Relaxed structures from a DFT study of the aqueous oxidation of the Si-H bond of SiH(SiH3)2-H (a cluster model of silicon) by H2O2; 3 further explicit waters

They can include metastable forms and fragments. Learned potentials proposed many of the starting structures.

The reactants' complex (16 H, 5 O and 3 Si atoms, singlet), relaxed in B3LYP-D4 in a continuum of water:
24
pbc="F F F"
Si 1.22 -2.592 1.278
Si 2.365 -0.674 0.556
Si 1.416 1.241 1.525
H 2.33 -0.584 -0.927
O 0.508 1.425 -2.022
O -0.612 2.176 -2.54
O -2.195 2.282 -0.36
O -2.305 -0.449 0.154
O -0.584 -1.042 -1.942
H -0.245 -2.428 1.089
H 1.48 -2.814 2.726
H 1.66 -3.802 0.532
H 3.792 -0.777 0.972
H -0.057 1.247 1.345
H 1.977 2.488 0.942
H 1.703 1.24 2.986
H 0.161 0.49 -2.031
H -1.882 -0.744 0.977
H -1.195 2.278 -1.736
H -1.736 2.706 0.382
H -2.26 1.333 -0.103
H -3.186 -0.857 0.163
H -1.248 -0.914 -1.225
H -1.106 -1.231 -2.737

The products' complex (16 H, 5 O and 3 Si atoms, singlet), relaxed in B3LYP-D4 in a continuum of water:
24
pbc="F F F"
Si -0.817 -2.903 -0.481
Si -0.056 -0.988 -1.612
Si 2.169 -0.525 -0.997
H -2.081 0.182 0.192
O 0.001 2.669 -0.974
O -1.083 0.279 -1.257
O -2.485 0.032 1.081
O 1.102 2.343 1.477
O -0.111 0.102 2.464
H -0.618 -2.76 0.986
H -2.261 -3.155 -0.739
H -0.04 -4.083 -0.947
H -0.084 -1.262 -3.079
H 2.659 0.742 -1.603
H 2.303 -0.427 0.479
H 3.035 -1.639 -1.472
H 0.674 1.535 1.861
H 0.724 2.825 -1.6
H -3.046 0.806 1.24
H -0.991 0.055 2.013
H -0.682 1.199 -1.206
H 0.435 2.601 -0.082
H 0.364 -0.687 2.162
H 0.889 3.06 2.094

An intermediate (16 H, 5 O and 3 Si atoms, singlet), relaxed in B3LYP-D4 in a continuum of water:
24
pbc="F F F"
Si 0.337 2.486 -0.961
Si 1.242 0.349 -0.619
Si 3.553 1.123 -0.533
H 1.257 -0.228 0.762
O -0.603 -0.494 -0.551
O -1.309 -0.428 -1.816
O -2.53 -1.961 2.185
O -2.309 0.354 1.275
O -1.006 -2.88 0.452
H 0.8 3.398 0.125
H 0.852 3.062 -2.237
H -1.149 2.578 -1.003
H 1.449 -0.508 -1.828
H 4.022 1.858 -1.755
H 4.547 0.009 -0.372
H 3.862 2.055 0.602
H -1.641 0.13 0.554
H -0.739 -0.952 -2.409
H -1.889 -2.449 1.481
H -3.436 -2.295 2.06
H -2.504 -0.946 1.88
H -1.859 0.971 1.873
H -0.179 -3.231 0.82
H -0.768 -2 0.014
